Computed properties of LiNbSO (Pmm2)

The formula and the starting structure were drawn at random, so another structure may well be more stable.

PBE: plane-wave DFT (VASP), gave the structure
MACE-MPA-0: machine-learned potential, relaxed for itself

Computing times, on virtual CPUs of a shared server
Method | k-points | One run
PBE (VASP) | 12×11×8 | 1.9 min on 1 CPU
r2SCAN (VASP) | 12×11×8 | 6.1 min on 1 CPU
MACE-MPA-0 | n/a | under 1 s on 1 CPU
One run is the wall time to compute the 4-atom cell from scratch, at fixed geometry with those k-points, plus any analysis of its bands, orbitals and charges, which differs between methods.

The density of states is a broadened average over interpolated bands, and can be 20% or more from the value at the Fermi level itself. The formation energy's elemental references include the S8 molecule. The Fermi velocity is from interpolated bands, which at times puts it 10 to 20% too low.

Formation energy (eV/atom): PBE gives −1.511, MACE-MPA-0 gives −1.555
Volume per atom (Å³): PBE gives 15.38, MACE-MPA-0 gives 15.98
Bulk modulus (GPa): MACE-MPA-0 gives 82
Density of states at E_F (states/eV per atom): PBE gives 0.31
Highest phonon at Γ (cm⁻¹): PBE gives 446, MACE-MPA-0 gives 414
Mean Fermi velocity (10⁵ m/s): PBE gives 2.9

It has no band gap in PBE, and the states at the Fermi level are mainly Nb d.

At 0 K, PBE finds almost no stiffness against one strain.

The crystal is orthorhombic (Pmm2). Its primitive cell in extended XYZ format, in Å:
4
Lattice="3.2139 0 0 0 0 -3.7157 0 5.1521 0" pbc="T T T"
Li 0 2.065 0
O 1.607 3.2 0
S 0 0.559 -1.858
Nb 1.607 3.927 -1.858